Relaxed crystal structures

GeClF (P212121), relaxed in r2SCAN+rVV10:
{"group": "P2_12_12_1", "cell": {"a": 5.77, "b": 4.561, "c": 9.466}, "sites": [["Ge", "4a", 0.2147, 0.3128, 0.3264], ["F", "4a", 0.9033, 0.1812, 0.2412], ["Cl", "4a", 0.3939, 0.2281, 0.1131]]}

GeBrF (P212121), relaxed in r2SCAN+rVV10:
{"group": "P2_12_12_1", "cell": {"a": 5.979, "b": 4.503, "c": 10.179}, "sites": [["Ge", "4a", 0.2112, 0.3197, 0.3219], ["F", "4a", 0.9044, 0.1909, 0.2379], ["Br", "4a", 0.3989, 0.2289, 0.1077]]}

GeClF (P21/c), relaxed in r2SCAN+rVV10:
{"group": "P2_1/c", "cell": {"a": 5.777, "b": 4.529, "c": 10.1, "beta": 107.16}, "sites": [["Ge", "4e", 0.2515, 0.0587, 0.3233], ["F", "4e", 0.8963, -0.0653, 0.2395], ["Cl", "4e", 0.3193, -0.0234, 0.1135]]}

GaBrF (P21/c), relaxed in r2SCAN+rVV10:
{"group": "P2_1/c", "cell": {"a": 7.884, "b": 4.471, "c": 8.184, "beta": 86.2}, "sites": [["Ga", "4e", 0.0797, 0.1286, 0.8912], ["F", "4e", 0.9307, 0.4338, 0.8157], ["Br", "4e", 0.3326, 0.3735, 0.8603]]}

GeClF (P21), relaxed in r2SCAN+rVV10:
{"group": "P2_1", "cell": {"a": 5.711, "b": 4.594, "c": 5.752, "beta": 121.49}, "sites": [["Ge", "2a", 0.2931, 0.313, 0.1445], ["F", "2a", 0.8918, 0.1823, 0.9731], ["Cl", "2a", 0.2567, 0.2351, 0.7357]]}

GeClF (P21/c), relaxed in r2SCAN+D4:
{"group": "P2_1/c", "cell": {"a": 5.775, "b": 4.634, "c": 11.611, "beta": 120.05}, "sites": [["Ge", "4e", 0.2828, 0.3121, 0.3177], ["F", "4e", 0.8942, 0.1833, 0.2358], ["Cl", "4e", 0.2602, 0.2474, 0.1187]]}

GeClF (P21/c), relaxed in r2SCAN+rVV10:
{"group": "P2_1/c", "cell": {"a": 5.719, "b": 4.584, "c": 11.569, "beta": 121.03}, "sites": [["Ge", "4e", 0.2897, 0.3186, 0.3206], ["F", "4e", 0.8917, 0.1921, 0.236], ["Cl", "4e", 0.2574, 0.247, 0.1183]]}
